Relaxed structures from a DFT study of SiH4 adsorbed on amorphous Al2O3 with 7.2 OH per nm²

They can include metastable forms and reference structures, such as a clean host or a free molecule. Learned potentials proposed many of the starting structures, and made any amorphous part.

A slab (Al36H18O61Si), relaxed in r2SCAN+rVV10 with the first 52 atoms held:
116
Lattice="10.3634 0 0 -0.0736 10.699 0 0 0 29" pbc="T T F"
H 0.559 4.656 5
H 9.607 0.713 5.199
H 5.632 10.403 5.731
O 0.467 5.129 5.829
O 9.748 10.666 5.761
H 9.216 6.821 6.071
O 5.081 10.394 6.52
H 5.85 3.325 6.611
H 1.074 0.032 6.696
O 8.667 6.339 6.703
O 9.895 2.857 6.856
O 7.309 9.059 6.923
O 7.394 1.112 7.008
O 5.21 2.731 7.013
O 2.407 3.369 7.13
Al 9.449 4.684 7.081
Al 1.776 5.05 7.104
O 2.843 6.349 7.106
Al 8.641 10.293 7.097
O 1.708 0.529 7.281
Al 1.059 2.227 7.485
Al 5.694 1.061 7.626
O 7.882 4.029 7.639
O 9.609 8.793 7.656
Al 8.473 2.212 7.85
Al 5.698 9.097 7.78
Al 8.071 7.673 7.858
O 3.776 9.044 8.201
Al 3.864 3.176 8.336
O 0.419 4.942 8.326
O 9.387 0.712 8.424
Al 3.141 7.388 8.432
O 4.031 1.361 8.509
O 6.329 7.542 8.528
Al 2.936 10.63 8.5
O 5.972 10.427 8.972
Al 6.879 4.149 9.114
O 0.801 2.328 9.245
O 5.134 4.168 9.174
Al 10.305 8.272 9.16
O 1.593 7.613 9.329
O 9.011 7.104 9.36
O 7.605 2.534 9.503
O 2.728 4.054 9.619
Al 0.226 0.58 9.739
O 4.096 6.629 9.674
Al 0.954 4.024 9.782
O 1.936 10.629 9.955
O 7.274 5.504 10.122
Al 5.875 6.843 10.183
O 9.971 9.604 10.252
Al 4.009 4.947 10.604
Al 5.878 10.121 10.64
Al 8.895 5.929 10.705
O 10.069 4.555 10.959
Al 8.006 1.817 11.093
Al 1.99 7.278 11.079
O 9.727 1.312 11.206
O 6.366 8.452 11.192
O 4.38 10.548 11.495
O 6.87 0.555 11.583
O 2.479 5.654 11.568
O 5.234 5.975 11.62
O 0.279 7.432 11.667
Al 2.547 10.402 11.682
O 4.49 3.603 11.81
Al 10.103 9.138 11.902
O 2.747 8.533 12.063
O 7.603 3.117 12.181
O 2.295 1.45 12.278
O 8.625 5.928 12.514
O 0.893 10.241 12.525
Al 0.378 1.226 12.721
Al 3.501 2.548 12.795
Al 6.009 3.341 12.811
Al 9.703 4.35 12.834
Al 7.071 8.512 12.869
Al 5.361 0.233 13.034
O 8.82 8.613 12.953
Al 2.258 5.403 13.299
Al 5.14 6.156 13.323
O 0.211 2.889 13.365
O 5.052 1.91 13.497
Al 9.951 7.05 13.456
O 0.558 5.527 13.556
H 1.625 3.344 13.847
O 2.581 3.72 13.801
O 6.498 7.151 13.802
O 6.62 9.986 13.786
O 6.034 4.726 13.934
O 3.497 6.561 13.887
Al 2.847 8.355 13.934
O 3.897 9.985 13.897
O 9.426 0.835 13.951
Al 7.651 5.633 14.101
O 0.983 8.055 14.166
O 8.647 4.161 14.362
Al 8.024 10.659 14.681
Al 9.232 2.508 14.766
O 8.856 6.762 14.945
H 3.905 10.101 14.865
H 1.969 1.064 15.1
H 0.838 8.381 15.063
O 7.592 1.604 15.267
H 8.561 7.606 15.346
O 2.989 8.63 15.691
O 8.41 9.418 15.836
H 6.967 1.869 15.942
O 10.142 2.45 16.245
H 2.993 7.893 16.3
Si 2.382 1.257 16.512
H 3.782 0.737 16.598
H 8.934 9.653 16.603
H 10.307 3.272 16.707
H 2.45 2.69 16.872
H 1.546 0.473 17.442

A slab (Al36H18O61Si), relaxed in r2SCAN+rVV10 with the first 52 atoms held:
116
Lattice="10.3634 0 0 -0.0736 10.699 0 0 0 29" pbc="T T F"
H 0.559 4.656 5
H 9.607 0.713 5.199
H 5.632 10.403 5.731
O 0.467 5.129 5.829
O 9.748 10.666 5.761
H 9.216 6.821 6.071
O 5.081 10.394 6.52
H 5.85 3.325 6.611
H 1.074 0.032 6.696
O 8.667 6.339 6.703
O 9.895 2.857 6.856
O 7.309 9.059 6.923
O 7.394 1.112 7.008
O 5.21 2.731 7.013
O 2.407 3.369 7.13
Al 9.449 4.684 7.081
Al 1.776 5.05 7.104
O 2.843 6.349 7.106
Al 8.641 10.293 7.097
O 1.708 0.529 7.281
Al 1.059 2.227 7.485
Al 5.694 1.061 7.626
O 7.882 4.029 7.639
O 9.609 8.793 7.656
Al 8.473 2.212 7.85
Al 5.698 9.097 7.78
Al 8.071 7.673 7.858
O 3.776 9.044 8.201
Al 3.864 3.176 8.336
O 0.419 4.942 8.326
O 9.387 0.712 8.424
Al 3.141 7.388 8.432
O 4.031 1.361 8.509
O 6.329 7.542 8.528
Al 2.936 10.63 8.5
O 5.972 10.427 8.972
Al 6.879 4.149 9.114
O 0.801 2.328 9.245
O 5.134 4.168 9.174
Al 10.305 8.272 9.16
O 1.593 7.613 9.329
O 9.011 7.104 9.36
O 7.605 2.534 9.503
O 2.728 4.054 9.619
Al 0.226 0.58 9.739
O 4.096 6.629 9.674
Al 0.954 4.024 9.782
O 1.936 10.629 9.955
O 7.274 5.504 10.122
Al 5.875 6.843 10.183
O 9.971 9.604 10.252
Al 4.009 4.947 10.604
Al 5.888 10.121 10.64
Al 8.893 5.936 10.7
O 10.053 4.546 10.953
Al 8.017 1.818 11.089
Al 1.986 7.266 11.082
O 9.745 1.327 11.217
O 6.373 8.449 11.19
O 4.389 10.535 11.494
O 6.888 0.554 11.576
O 2.476 5.65 11.57
O 5.233 5.973 11.622
O 0.261 7.417 11.657
Al 2.554 10.397 11.684
O 4.514 3.567 11.767
Al 10.098 9.122 11.898
O 2.73 8.534 12.06
O 7.633 3.122 12.184
O 2.307 1.431 12.305
O 8.608 5.926 12.511
O 0.881 10.225 12.534
Al 0.407 1.205 12.718
Al 3.49 2.587 12.827
Al 6.009 3.334 12.781
Al 9.671 4.361 12.808
Al 7.062 8.504 12.87
Al 5.348 0.233 13.037
O 8.813 8.619 12.961
O 0.299 2.916 13.342
Al 2.265 5.356 13.314
Al 5.122 6.144 13.327
O 5.068 1.91 13.496
O 0.544 5.512 13.534
Al 9.951 7.036 13.458
H 1.241 3.251 13.664
O 2.623 3.739 13.794
O 6.486 7.145 13.805
O 6.623 9.989 13.781
O 9.414 0.917 13.945
O 6.041 4.715 13.918
O 3.486 6.574 13.884
Al 2.838 8.342 13.934
O 3.902 9.969 13.895
Al 7.635 5.629 14.092
O 0.968 8.046 14.163
O 8.651 4.139 14.346
Al 8.044 10.647 14.651
Al 9.156 2.511 14.855
O 8.849 6.737 14.942
H 3.9 10.084 14.863
H 0.803 8.421 15.037
H 1.948 1.037 15.119
O 7.594 1.557 15.339
H 8.568 7.582 15.349
O 2.961 8.65 15.689
O 8.496 9.413 15.787
H 6.904 1.791 15.96
O 10.125 2.502 16.282
H 2.928 7.922 16.309
Si 2.425 1.261 16.505
H 3.833 0.76 16.55
H 0.075 3.337 16.628
H 8.94 9.666 16.598
H 2.477 2.7 16.843
H 1.628 0.488 17.479

A slab (Al36H18O61Si), relaxed in r2SCAN+rVV10 with the first 52 atoms held:
116
Lattice="10.3634 0 0 -0.0736 10.699 0 0 0 29" pbc="T T F"
H 0.559 4.656 5
H 9.607 0.713 5.199
H 5.632 10.403 5.731
O 0.467 5.129 5.829
O 9.748 10.666 5.761
H 9.216 6.821 6.071
O 5.081 10.394 6.52
H 5.85 3.325 6.611
H 1.074 0.032 6.696
O 8.667 6.339 6.703
O 9.895 2.857 6.856
O 7.309 9.059 6.923
O 7.394 1.112 7.008
O 5.21 2.731 7.013
O 2.407 3.369 7.13
Al 9.449 4.684 7.081
Al 1.776 5.05 7.104
O 2.843 6.349 7.106
Al 8.641 10.293 7.097
O 1.708 0.529 7.281
Al 1.059 2.227 7.485
Al 5.694 1.061 7.626
O 7.882 4.029 7.639
O 9.609 8.793 7.656
Al 8.473 2.212 7.85
Al 5.698 9.097 7.78
Al 8.071 7.673 7.858
O 3.776 9.044 8.201
Al 3.864 3.176 8.336
O 0.419 4.942 8.326
O 9.387 0.712 8.424
Al 3.141 7.388 8.432
O 4.031 1.361 8.509
O 6.329 7.542 8.528
Al 2.936 10.63 8.5
O 5.972 10.427 8.972
Al 6.879 4.149 9.114
O 0.801 2.328 9.245
O 5.134 4.168 9.174
Al 10.305 8.272 9.16
O 1.593 7.613 9.329
O 9.011 7.104 9.36
O 7.605 2.534 9.503
O 2.728 4.054 9.619
Al 0.226 0.58 9.739
O 4.096 6.629 9.674
Al 0.954 4.024 9.782
O 1.936 10.629 9.955
O 7.274 5.504 10.122
Al 5.875 6.843 10.183
O 9.971 9.604 10.252
Al 4.009 4.947 10.604
Al 5.887 10.122 10.64
Al 8.893 5.935 10.7
O 10.054 4.546 10.953
Al 8.016 1.817 11.089
Al 1.986 7.266 11.082
O 9.744 1.327 11.217
O 6.372 8.448 11.19
O 4.388 10.535 11.495
O 6.888 0.554 11.575
O 2.477 5.65 11.571
O 5.233 5.973 11.623
O 0.261 7.417 11.657
Al 2.554 10.397 11.684
O 4.514 3.567 11.768
Al 10.098 9.122 11.898
O 2.729 8.534 12.06
O 7.633 3.121 12.185
O 2.307 1.431 12.305
O 8.608 5.926 12.511
O 0.881 10.225 12.534
Al 0.406 1.205 12.718
Al 3.489 2.586 12.828
Al 6.009 3.333 12.782
Al 9.671 4.36 12.808
Al 7.062 8.504 12.869
Al 5.347 0.232 13.039
O 8.813 8.618 12.96
O 0.299 2.916 13.343
Al 2.265 5.357 13.314
Al 5.122 6.143 13.327
O 5.068 1.909 13.496
O 0.544 5.512 13.534
Al 9.951 7.036 13.458
H 1.242 3.251 13.664
O 2.623 3.739 13.794
O 6.486 7.145 13.805
O 6.623 9.989 13.781
O 9.414 0.917 13.944
O 6.041 4.715 13.918
O 3.486 6.575 13.885
Al 2.838 8.341 13.933
O 3.904 9.966 13.896
Al 7.635 5.629 14.092
O 0.968 8.045 14.163
O 8.651 4.139 14.346
Al 8.044 10.647 14.651
Al 9.156 2.511 14.856
O 8.849 6.737 14.943
H 3.903 10.076 14.865
H 0.806 8.418 15.039
H 1.96 1.04 15.126
O 7.593 1.558 15.338
H 8.567 7.583 15.349
O 2.957 8.653 15.689
O 8.493 9.414 15.789
H 6.907 1.79 15.964
O 10.12 2.499 16.285
H 2.932 7.927 16.312
Si 2.428 1.253 16.516
H 3.837 0.757 16.571
H 0.076 3.331 16.632
H 8.953 9.667 16.591
H 2.472 2.689 16.867
H 1.626 0.472 17.48
